Relaxed structures from a DFT study of a free-standing (101) film of 5 cation layers cut from tetragonal (P42/nmc) HfO2; indexed on a 3.6 × 3.6 × 5.2 Å cell, with 1 × (O added as a peroxide) on each face per 45 Å² cell

They can include metastable forms, forms that only their symmetry keeps from distorting, and reference structures, such as a clean host or a free molecule. Many lattices were held, and may come from another functional. Learned potentials proposed many of the starting structures, and made any amorphous part.

A film (20 Hf and 42 O atoms), relaxed in r2SCAN+rVV10:
62
Lattice="7.1306 0 0 3.5653 6.2695 0 0 0 28.9" pbc="T T F"
O 4.375 0.814 6.987
O 3.182 0.154 7.556
O 7.198 0.299 7.923
O 5.305 3.687 7.99
O 8.972 3.655 7.984
Hf 5.405 1.489 8.614
Hf 3.575 4.632 8.562
Hf 1.755 1.449 8.722
Hf 7.141 4.552 8.692
O 7.137 2.461 9.232
O 3.587 2.171 9.332
O 8.707 5.853 9.425
O 5.477 5.787 9.519
O 3.494 4.46 10.58
O 7.167 4.42 10.768
O 1.721 1.653 10.891
O 5.414 1.613 10.956
Hf 3.574 2.53 11.497
Hf 7.124 2.535 11.544
Hf 5.359 5.655 11.549
Hf 8.903 5.67 11.516
O 3.54 0.319 12.09
O 7.155 0.205 12.187
O 8.992 3.747 12.393
O 5.261 3.767 12.355
O 3.611 2.349 13.619
O 7.086 2.382 13.574
O 8.881 5.9 13.815
O 5.382 5.834 13.882
Hf 7.136 0.466 14.438
Hf 8.918 3.59 14.445
Hf 3.562 0.483 14.455
Hf 5.344 3.606 14.462
O 3.533 4.508 15.018
O 7.165 4.442 15.085
O 1.74 1.724 15.281
O 5.395 1.691 15.326
O 3.489 0.326 16.506
O 7.22 0.306 16.544
O 5.325 3.867 16.712
O 8.94 3.753 16.81
Hf 1.776 1.542 17.403
Hf 5.357 1.538 17.356
Hf 3.556 4.687 17.351
Hf 7.142 4.672 17.384
O 7.067 2.459 17.944
O 3.629 2.419 18.009
O 8.879 5.923 18.132
O 5.422 5.882 18.32
O 3.438 4.555 19.381
O 7.34 4.489 19.475
O 1.763 1.902 19.568
O 5.344 1.612 19.668
Hf 3.595 2.624 20.178
Hf 8.906 5.79 20.207
Hf 7.076 2.583 20.287
Hf 5.341 5.71 20.338
O 3.509 0.417 20.915
O 7.176 0.385 20.91
O 5.283 3.774 20.977
O 9.299 3.919 21.344
O 8.107 3.258 21.913

A film (20 Hf and 42 O atoms), relaxed in r2SCAN+rVV10:
62
Lattice="7.1306 0 0 3.5653 6.2695 0 0 0 28.9" pbc="T T F"
O 3.317 0.937 7.007
O 7.62 5.954 7.332
O 7.142 0.314 7.519
O 5.113 3.453 7.708
O 8.921 3.52 8.047
Hf 5.198 1.271 8.22
Hf 6.873 4.264 8.469
Hf 3.509 4.732 8.451
Hf 1.635 1.434 8.553
O 6.861 2.285 9.127
O 5.404 5.697 9.084
O 3.613 1.598 9.396
O 9.271 5.917 9.516
O 3.968 4.063 10.336
O 7.154 4.495 10.435
O 1.535 1.503 10.68
Hf 5.261 5.543 11.273
O 5.349 1.596 11.384
Hf 3.393 2.361 11.37
Hf 7.05 2.636 11.468
Hf 8.744 5.766 11.521
O 3.316 0.28 12.078
O 8.941 3.746 12.093
O 3.562 6.008 12.173
O 5.743 3.964 12.47
O 7.506 2.091 13.36
O 3.63 2.495 13.426
O 8.727 5.843 13.732
Hf 8.859 3.58 14.24
O 5.335 5.883 14.187
Hf 6.994 0.378 14.38
Hf 3.479 0.652 14.415
Hf 5.225 3.756 14.485
O 3.388 4.53 15.018
O 7.153 4.185 15.076
O 5.398 1.756 15.159
O 2.066 1.932 15.362
O 3.654 0.281 16.424
O 7.222 0.409 16.431
O 5.271 3.918 16.678
O 8.9 3.833 16.986
Hf 5.334 1.591 17.259
Hf 7.1 4.708 17.306
Hf 1.761 1.669 17.412
Hf 3.511 4.778 17.412
O 3.642 2.441 17.956
O 7.031 2.486 17.971
O 9.011 6.054 18.158
O 5.327 5.975 18.263
O 7.269 4.631 19.344
O 3.404 4.564 19.461
O 1.786 1.997 19.563
O 5.374 1.708 19.705
Hf 7.096 2.735 20.18
Hf 8.943 5.89 20.21
Hf 3.627 2.643 20.271
Hf 5.368 5.788 20.303
O 3.527 0.466 20.885
O 7.207 0.475 20.908
O 5.434 3.878 20.985
O 8.544 4.018 21.335
O 2.606 3.348 21.893

A film (20 Hf and 42 O atoms), relaxed in r2SCAN+rVV10:
62
Lattice="7.1306 0 0 3.5653 6.2695 0 0 0 28.9" pbc="T T F"
O 6.321 0.801 6.987
O 0.387 0.147 7.557
O 3.504 0.293 7.917
O 5.394 3.686 7.992
O 8.864 3.659 7.982
Hf 5.297 1.487 8.613
Hf 7.127 4.629 8.561
Hf 1.818 1.443 8.721
Hf 3.561 4.548 8.692
O 3.563 2.452 9.237
O 7.118 2.171 9.319
O 9.121 5.852 9.43
O 5.229 5.79 9.522
O 7.203 4.452 10.581
O 3.542 4.415 10.761
O 1.842 1.658 10.897
O 5.3 1.625 10.956
Hf 7.13 2.536 11.489
Hf 8.932 5.671 11.516
Hf 3.579 2.532 11.554
Hf 5.344 5.656 11.552
O 7.16 0.306 12.11
O 3.553 0.214 12.163
O 5.43 3.773 12.367
O 8.855 3.758 12.396
O 3.609 2.372 13.589
O 7.105 2.357 13.6
O 8.94 5.909 13.83
O 5.338 5.854 13.884
Hf 8.909 3.598 14.447
Hf 3.569 0.469 14.452
Hf 7.144 0.495 14.451
Hf 5.369 3.616 14.466
O 7.166 4.493 15.047
O 3.545 4.464 15.052
O 1.801 1.737 15.298
O 5.348 1.71 15.33
O 3.502 0.318 16.521
O 7.218 0.327 16.532
O 5.357 3.884 16.73
O 8.919 3.779 16.814
Hf 3.56 4.696 17.341
Hf 1.784 1.557 17.412
Hf 5.355 1.553 17.361
Hf 7.149 4.694 17.41
O 3.627 2.445 17.998
O 7.074 2.454 17.968
O 8.902 5.943 18.147
O 5.409 5.907 18.329
O 3.444 4.567 19.382
O 7.339 4.509 19.481
O 1.775 1.922 19.585
O 5.334 1.636 19.674
Hf 3.598 2.656 20.187
Hf 8.91 5.811 20.219
Hf 7.076 2.595 20.289
Hf 5.346 5.731 20.348
O 3.514 0.424 20.931
O 7.175 0.408 20.914
O 5.289 3.796 20.989
O 9.303 3.946 21.356
O 8.104 3.287 21.913
